Relaxed structures: RbPbAs

One point defect at a time was put into RbPbAs: As vacancy; Rb vacancy; Pb vacancy. The perfect cell has 24 atoms. Its lattice was held, and the atoms relaxed.

RbPbAs (P63mc), relaxed in r2SCAN (our DFT code):
{"group": "P6_3mc", "cell": {"a": 4.342, "c": 13.086}, "sites": [["As", "2b", "1/3", "2/3", 0.3283], ["Pb", "2a", 0, 0, 0.2265], ["Rb", "2b", "1/3", "2/3", 0.0019]]}

RbPbAs (P63mc), relaxed in vdW-DF3-opt1 (Quantum ESPRESSO):
{"group": "P6_3mc", "cell": {"a": 4.319, "c": 12.811}, "sites": [["As", "2b", "1/3", "2/3", 0.6702], ["Pb", "2a", 0, 0, 0.2755], ["Rb", "2b", "1/3", "2/3", 0.9975]]}

RbPbAs (P63mc), relaxed in r2SCAN+rVV10 (our DFT code):
{"group": "P6_3mc", "cell": {"a": 4.308, "c": 12.933}, "sites": [["As", "2b", "1/3", "2/3", 0.3286], ["Pb", "2a", 0, 0, 0.2251], ["Rb", "2b", "1/3", "2/3", 0.003]]}

A neutral As vacancy in RbPbAs (P63mc), 24-atom cell, relaxed in r2SCAN (our DFT code) (doubtful: the cell, or its vacuum, may be too small for this result):
{"group": "P3m1", "cell": {"a": 8.684, "c": 13.086}, "sites": [["As", "1c", "2/3", "1/3", 0.8191], ["As", "3d", 0.0033, 0.5017, 0.3403], ["As", "3d", 0.1656, 0.3312, 0.8259], ["Pb", "1b", "1/3", "2/3", 0.2321], ["Pb", "1b", "1/3", "2/3", 0.7253], ["Pb", "3d", 0.3289, 0.1644, 0.7231], ["Pb", "3d", 0.4042, 0.2021, 0.2219], ["Rb", "1a", 0, 0, 0.0067], ["Rb", "1c", "2/3", "1/3", 0.5108], ["Rb", "3d", 0, 0.5, 0.9921], ["Rb", "3d", 0.1647, 0.3295, 0.5068]]}

A neutral As vacancy in RbPbAs (P63mc), 24-atom cell, relaxed in PBEsol (our DFT code) (doubtful: the cell, or its vacuum, may be too small for this result):
{"group": "P3m1", "cell": {"a": 8.606, "c": 12.931}, "sites": [["As", "1c", "2/3", "1/3", 0.8199], ["As", "3d", 0.0047, 0.5023, 0.3413], ["As", "3d", 0.1655, 0.3311, 0.8272], ["Pb", "1b", "1/3", "2/3", 0.2304], ["Pb", "1b", "1/3", "2/3", 0.7252], ["Pb", "3d", 0.3286, 0.1643, 0.7226], ["Pb", "3d", 0.4034, 0.2017, 0.2213], ["Rb", "1a", 0, 0, 0.0063], ["Rb", "1c", "2/3", "1/3", 0.5093], ["Rb", "3d", 0.1651, 0.3301, 0.5072], ["Rb", "3d", 0.5002, 0.0003, 0.9914]]}

A neutral As vacancy in RbPbAs (P63mc), 24-atom cell, relaxed in r2SCAN+rVV10 (our DFT code) (doubtful: the cell, or its vacuum, may be too small for this result):
{"group": "P3m1", "cell": {"a": 8.616, "c": 12.933}, "sites": [["As", "1c", "2/3", "1/3", 0.8203], ["As", "3d", 0.0036, 0.5018, 0.3404], ["As", "3d", 0.1656, 0.3312, 0.8263], ["Pb", "1b", "1/3", "2/3", 0.2302], ["Pb", "1b", "1/3", "2/3", 0.7236], ["Pb", "3d", 0.3292, 0.1646, 0.7222], ["Pb", "3d", 0.401, 0.2005, 0.2209], ["Rb", "1a", 0, 0, 0.0089], ["Rb", "1c", "2/3", "1/3", 0.5115], ["Rb", "3d", 0.0009, 0.5005, 0.9935], ["Rb", "3d", 0.1633, 0.3266, 0.5065]]}

A neutral Rb vacancy in RbPbAs (P63mc), 24-atom cell, relaxed in r2SCAN (our DFT code):
{"group": "P3m1", "cell": {"a": 8.684, "c": 13.086}, "sites": [["As", "1a", 0, 0, 0.3323], ["As", "1c", "2/3", "1/3", 0.8253], ["As", "3d", 0.1656, 0.3311, 0.8264], ["As", "3d", 0.5002, 0.0005, 0.3275], ["Pb", "1b", "1/3", "2/3", 0.2287], ["Pb", "1b", "1/3", "2/3", 0.7282], ["Pb", "3d", 0.3274, 0.1637, 0.2263], ["Pb", "3d", 0.332, 0.166, 0.7262], ["Rb", "1c", "2/3", "1/3", 0.5016], ["Rb", "3d", 0, 0.5, 0.0026], ["Rb", "3d", 0.168, 0.336, 0.5031]]}

A neutral Rb vacancy in RbPbAs (P63mc), 24-atom cell, relaxed in PBEsol (our DFT code):
{"group": "P3m1", "cell": {"a": 8.606, "c": 12.931}, "sites": [["As", "1a", 0, 0, 0.3329], ["As", "1c", "2/3", "1/3", 0.827], ["As", "3d", 0.165, 0.33, 0.8274], ["As", "3d", 0.5003, 0.0007, 0.3282], ["Pb", "1b", "1/3", "2/3", 0.2285], ["Pb", "1b", "1/3", "2/3", 0.7296], ["Pb", "3d", 0.3276, 0.1638, 0.2255], ["Pb", "3d", 0.3329, 0.1665, 0.7254], ["Rb", "1c", "2/3", "1/3", 0.5009], ["Rb", "3d", 0.1678, 0.3356, 0.5026], ["Rb", "3d", 0.5, 0, 0.002]]}

A neutral Rb vacancy in RbPbAs (P63mc), 24-atom cell, relaxed in vdW-DF3-opt1 (Quantum ESPRESSO):
{"group": "P3m1", "cell": {"a": 8.638, "c": 12.811}, "sites": [["As", "1a", 0, 0, 0.3343], ["As", "1c", "2/3", "1/3", 0.827], ["As", "3d", 0.1642, 0.3284, 0.8293], ["As", "3d", 0.5006, 0.0011, 0.3273], ["Pb", "1b", "1/3", "2/3", 0.2263], ["Pb", "1b", "1/3", "2/3", 0.7304], ["Pb", "3d", 0.3255, 0.1627, 0.2232], ["Pb", "3d", 0.3322, 0.1661, 0.7243], ["Rb", "1c", "2/3", "1/3", 0.5016], ["Rb", "3d", 0.1686, 0.3371, 0.5034], ["Rb", "3d", 0.5003, 0.0006, 0.0033]]}

A neutral Rb vacancy in RbPbAs (P63mc), 24-atom cell, relaxed in r2SCAN+rVV10 (our DFT code):
{"group": "P3m1", "cell": {"a": 8.616, "c": 12.933}, "sites": [["As", "1a", 0, 0, 0.3334], ["As", "1c", "2/3", "1/3", 0.826], ["As", "3d", 0.1646, 0.3293, 0.8282], ["As", "3d", 0.5004, 0.0009, 0.3266], ["Pb", "1b", "1/3", "2/3", 0.2267], ["Pb", "1b", "1/3", "2/3", 0.7295], ["Pb", "3d", 0.3255, 0.1628, 0.224], ["Pb", "3d", 0.332, 0.166, 0.725], ["Rb", "1c", "2/3", "1/3", 0.5022], ["Rb", "3d", 0.1685, 0.337, 0.504], ["Rb", "3d", 0.5002, 0.0005, 0.0038]]}

A neutral Pb vacancy in RbPbAs (P63mc), 24-atom cell, spin-polarized, relaxed in r2SCAN (our DFT code):
{"group": "P3m1", "cell": {"a": 8.684, "c": 13.086}, "sites": [["As", "1b", "1/3", "2/3", 0.8354], ["As", "1c", "2/3", "1/3", 0.3273], ["As", "3d", 0.1628, 0.3256, 0.3167], ["As", "3d", 0.3328, 0.1664, 0.8306], ["Pb", "1a", 0, 0, 0.7284], ["Pb", "3d", 0.0031, 0.5016, 0.7298], ["Pb", "3d", 0.0032, 0.5016, 0.2283], ["Rb", "1b", "1/3", "2/3", 0.4918], ["Rb", "1c", "2/3", "1/3", 0.006], ["Rb", "3d", 0.1638, 0.3275, 0.0097], ["Rb", "3d", 0.3289, 0.1644, 0.4979]]}

A neutral Pb vacancy in RbPbAs (P63mc), 24-atom cell, spin-polarized, relaxed in PBEsol (our DFT code) (doubtful):
{"group": "P3m1", "cell": {"a": 8.606, "c": 12.931}, "sites": [["As", "1b", "1/3", "2/3", 0.838], ["As", "1c", "2/3", "1/3", 0.3267], ["As", "3d", 0.1586, 0.3171, 0.3149], ["As", "3d", 0.333, 0.1665, 0.8319], ["Pb", "1a", 0, 0, 0.7289], ["Pb", "3d", 0.0036, 0.5018, 0.2275], ["Pb", "3d", 0.0041, 0.502, 0.7303], ["Rb", "1b", "1/3", "2/3", 0.4862], ["Rb", "1c", "2/3", "1/3", 0.0066], ["Rb", "3d", 0.1632, 0.3264, 0.011], ["Rb", "3d", 0.3299, 0.1649, 0.4982]]}

A neutral Pb vacancy in RbPbAs (P63mc), 24-atom cell, spin-polarized, relaxed in r2SCAN+rVV10 (our DFT code) (doubtful):
{"group": "P3m1", "cell": {"a": 8.616, "c": 12.933}, "sites": [["As", "1b", "1/3", "2/3", 0.838], ["As", "1c", "2/3", "1/3", 0.3269], ["As", "3d", 0.161, 0.322, 0.3153], ["As", "3d", 0.3329, 0.1665, 0.8301], ["Pb", "1a", 0, 0, 0.727], ["Pb", "3d", 0.0025, 0.5013, 0.2265], ["Pb", "3d", 0.0049, 0.5025, 0.7289], ["Rb", "1b", "1/3", "2/3", 0.4901], ["Rb", "1c", "2/3", "1/3", 0.0069], ["Rb", "3d", 0.1617, 0.3234, 0.013], ["Rb", "3d", 0.3291, 0.1645, 0.4991]]}
